Relaxed structures from a DFT study of W (Im-3m); in tension along [221]

They can include metastable forms, forms that only their symmetry keeps from distorting, and reference structures, such as a clean host or a free molecule. Many lattices were held, and may come from another functional.

The crystal (W), relaxed in r2SCAN with its tensile strain held at 1% and its other strains free:
{"group": "C2/m", "cell": {"a": 3.164, "b": 4.465, "c": 2.746, "beta": 124.69}, "sites": [["W", "2a", 0, 0, 0]]}

The crystal (W), relaxed in r2SCAN with its tensile strain held at 2.5% and its other strains free:
{"group": "C2/m", "cell": {"a": 3.16, "b": 4.444, "c": 2.752, "beta": 123.83}, "sites": [["W", "2a", 0, 0, 0]]}

The crystal (W), relaxed in r2SCAN with its tensile strain held at 5% and its other strains free:
{"group": "C2/m", "cell": {"a": 3.158, "b": 4.413, "c": 2.754, "beta": 122.32}, "sites": [["W", "2a", 0, 0, 0]]}

The crystal (W), relaxed in r2SCAN with its tensile strain held at 7.5% and its other strains free:
{"group": "C2/m", "cell": {"a": 3.156, "b": 4.388, "c": 2.755, "beta": 120.78}, "sites": [["W", "2a", 0, 0, 0]]}

The crystal (W), relaxed in r2SCAN with its tensile strain held at 10% and its other strains free:
{"group": "C2/m", "cell": {"a": 3.152, "b": 4.367, "c": 2.754, "beta": 119.16}, "sites": [["W", "2a", 0, 0, 0]]}

The crystal (W), relaxed in r2SCAN with its tensile strain held at 12.5% and its other strains free:
{"group": "C2/m", "cell": {"a": 3.148, "b": 4.351, "c": 2.755, "beta": 117.58}, "sites": [["W", "2a", 0, 0, 0]]}

The crystal (W), relaxed in r2SCAN with its tensile strain held at 15% and its other strains free:
{"group": "C2/m", "cell": {"a": 3.146, "b": 4.34, "c": 2.758, "beta": 116.03}, "sites": [["W", "2a", 0, 0, 0]]}

The crystal (W), relaxed in r2SCAN with its tensile strain held at 17.5% and its other strains free:
{"group": "C2/m", "cell": {"a": 3.141, "b": 4.334, "c": 2.758, "beta": 114.4}, "sites": [["W", "2a", 0, 0, 0]]}

The crystal (W), relaxed in r2SCAN with its tensile strain held at 20% and its other strains free:
{"group": "C2/m", "cell": {"a": 3.136, "b": 4.334, "c": 2.762, "beta": 112.81}, "sites": [["W", "2a", 0, 0, 0]]}

The crystal (W), relaxed in r2SCAN with its tensile strain held at 22.5% and its other strains free:
{"group": "C2/m", "cell": {"a": 3.132, "b": 4.332, "c": 2.764, "beta": 111.17}, "sites": [["W", "2a", 0, 0, 0]]}

The crystal (W), relaxed in r2SCAN with its tensile strain held at 25% and its other strains free:
{"group": "C2/m", "cell": {"a": 3.132, "b": 4.328, "c": 2.768, "beta": 109.6}, "sites": [["W", "2a", 0, 0, 0]]}

The crystal (W), relaxed in r2SCAN with its tensile strain held at 30% and its other strains free:
{"group": "C2/m", "cell": {"a": 3.143, "b": 4.316, "c": 2.755, "beta": 106.15}, "sites": [["W", "2a", 0, 0, 0]]}

The crystal (W), relaxed in r2SCAN with its tensile strain held at 27.5% and its other strains free:
{"group": "C2/m", "cell": {"a": 3.136, "b": 4.323, "c": 2.764, "beta": 107.92}, "sites": [["W", "2a", 0, 0, 0]]}

The crystal (W), relaxed in PBEsol with its tensile strain held at 1% and its other strains free:
{"group": "C2/m", "cell": {"a": 3.15, "b": 4.445, "c": 2.734, "beta": 124.69}, "sites": [["W", "2a", 0, 0, 0]]}

The crystal (W), relaxed in PBEsol with its tensile strain held at 2.5% and its other strains free:
{"group": "C2/m", "cell": {"a": 3.147, "b": 4.424, "c": 2.739, "beta": 123.81}, "sites": [["W", "2a", 0, 0, 0]]}

The crystal (W), relaxed in PBEsol with its tensile strain held at 5% and its other strains free:
{"group": "C2/m", "cell": {"a": 3.143, "b": 4.395, "c": 2.743, "beta": 122.31}, "sites": [["W", "2a", 0, 0, 0]]}

The crystal (W), relaxed in PBEsol with its tensile strain held at 7.5% and its other strains free:
{"group": "C2/m", "cell": {"a": 3.14, "b": 4.369, "c": 2.746, "beta": 120.79}, "sites": [["W", "2a", 0, 0, 0]]}

The crystal (W), relaxed in PBEsol with its tensile strain held at 10% and its other strains free:
{"group": "C2/m", "cell": {"a": 3.136, "b": 4.349, "c": 2.744, "beta": 119.17}, "sites": [["W", "2a", 0, 0, 0]]}

The crystal (W), relaxed in PBEsol with its tensile strain held at 12.5% and its other strains free:
{"group": "C2/m", "cell": {"a": 3.132, "b": 4.334, "c": 2.743, "beta": 117.57}, "sites": [["W", "2a", 0, 0, 0]]}

The crystal (W), relaxed in PBEsol with its tensile strain held at 15% and its other strains free:
{"group": "C2/m", "cell": {"a": 3.129, "b": 4.322, "c": 2.744, "beta": 115.98}, "sites": [["W", "2a", 0, 0, 0]]}

The crystal (W), relaxed in PBEsol with its tensile strain held at 17.5% and its other strains free:
{"group": "C2/m", "cell": {"a": 3.126, "b": 4.315, "c": 2.748, "beta": 114.42}, "sites": [["W", "2a", 0, 0, 0]]}

The crystal (W), relaxed in PBEsol with its tensile strain held at 20% and its other strains free:
{"group": "C2/m", "cell": {"a": 3.121, "b": 4.312, "c": 2.75, "beta": 112.79}, "sites": [["W", "2a", 0, 0, 0]]}

The crystal (W), relaxed in PBEsol with its tensile strain held at 22.5% and its other strains free:
{"group": "C2/m", "cell": {"a": 3.118, "b": 4.311, "c": 2.751, "beta": 111.15}, "sites": [["W", "2a", 0, 0, 0]]}

The crystal (W), relaxed in PBEsol with its tensile strain held at 27.5% and its other strains free:
{"group": "C2/m", "cell": {"a": 3.121, "b": 4.301, "c": 2.747, "beta": 107.8}, "sites": [["W", "2a", 0, 0, 0]]}

The crystal (W), relaxed in PBEsol with its tensile strain held at 30% and its other strains free:
{"group": "C2/m", "cell": {"a": 3.136, "b": 4.285, "c": 2.73, "beta": 105.96}, "sites": [["W", "2a", 0, 0, 0]]}

The crystal (W), relaxed in PBEsol with its tensile strain held at 25% and its other strains free:
{"group": "C2/m", "cell": {"a": 3.12, "b": 4.303, "c": 2.75, "beta": 109.51}, "sites": [["W", "2a", 0, 0, 0]]}

The crystal (W), relaxed in RPBE with its tensile strain held at 1% and its other strains free:
{"group": "C2/m", "cell": {"a": 3.192, "b": 4.505, "c": 2.771, "beta": 124.69}, "sites": [["W", "2a", 0, 0, 0]]}

The crystal (W), relaxed in RPBE with its tensile strain held at 2.5% and its other strains free:
{"group": "C2/m", "cell": {"a": 3.188, "b": 4.485, "c": 2.776, "beta": 123.82}, "sites": [["W", "2a", 0, 0, 0]]}

The crystal (W), relaxed in RPBE with its tensile strain held at 5% and its other strains free:
{"group": "C2/m", "cell": {"a": 3.185, "b": 4.455, "c": 2.78, "beta": 122.31}, "sites": [["W", "2a", 0, 0, 0]]}

The crystal (W), relaxed in RPBE with its tensile strain held at 7.5% and its other strains free:
{"group": "C2/m", "cell": {"a": 3.182, "b": 4.431, "c": 2.781, "beta": 120.77}, "sites": [["W", "2a", 0, 0, 0]]}

The crystal (W), relaxed in RPBE with its tensile strain held at 10% and its other strains free:
{"group": "C2/m", "cell": {"a": 3.178, "b": 4.411, "c": 2.781, "beta": 119.18}, "sites": [["W", "2a", 0, 0, 0]]}

The crystal (W), relaxed in RPBE with its tensile strain held at 12.5% and its other strains free:
{"group": "C2/m", "cell": {"a": 3.174, "b": 4.395, "c": 2.781, "beta": 117.58}, "sites": [["W", "2a", 0, 0, 0]]}

The crystal (W), relaxed in RPBE with its tensile strain held at 15% and its other strains free:
{"group": "C2/m", "cell": {"a": 3.171, "b": 4.383, "c": 2.784, "beta": 116.01}, "sites": [["W", "2a", 0, 0, 0]]}

The crystal (W), relaxed in RPBE with its tensile strain held at 17.5% and its other strains free:
{"group": "C2/m", "cell": {"a": 3.167, "b": 4.378, "c": 2.787, "beta": 114.44}, "sites": [["W", "2a", 0, 0, 0]]}

The crystal (W), relaxed in RPBE with its tensile strain held at 20% and its other strains free:
{"group": "C2/m", "cell": {"a": 3.161, "b": 4.377, "c": 2.79, "beta": 112.82}, "sites": [["W", "2a", 0, 0, 0]]}

The crystal (W), relaxed in RPBE with its tensile strain held at 22.5% and its other strains free:
{"group": "C2/m", "cell": {"a": 3.157, "b": 4.377, "c": 2.791, "beta": 111.17}, "sites": [["W", "2a", 0, 0, 0]]}

The crystal (W), relaxed in RPBE with its tensile strain held at 27.5% and its other strains free:
{"group": "C2/m", "cell": {"a": 3.161, "b": 4.369, "c": 2.791, "beta": 107.92}, "sites": [["W", "2a", 0, 0, 0]]}

The crystal (W), relaxed in RPBE with its tensile strain held at 30% and its other strains free:
{"group": "C2/m", "cell": {"a": 3.172, "b": 4.357, "c": 2.777, "beta": 106.09}, "sites": [["W", "2a", 0, 0, 0]]}

The crystal (W), relaxed in RPBE with its tensile strain held at 25% and its other strains free:
{"group": "C2/m", "cell": {"a": 3.159, "b": 4.37, "c": 2.792, "beta": 109.58}, "sites": [["W", "2a", 0, 0, 0]]}

The crystal (W), relaxed in RPBE with its tensile strain held at 28.75% and its other strains free:
{"group": "C2/m", "cell": {"a": 3.163, "b": 4.365, "c": 2.787, "beta": 107.02}, "sites": [["W", "2a", 0, 0, 0]]}

The crystal (W), relaxed in RPBE with its tensile strain held at 26.35% and its other strains free:
{"group": "C2/m", "cell": {"a": 3.16, "b": 4.369, "c": 2.792, "beta": 108.68}, "sites": [["W", "2a", 0, 0, 0]]}
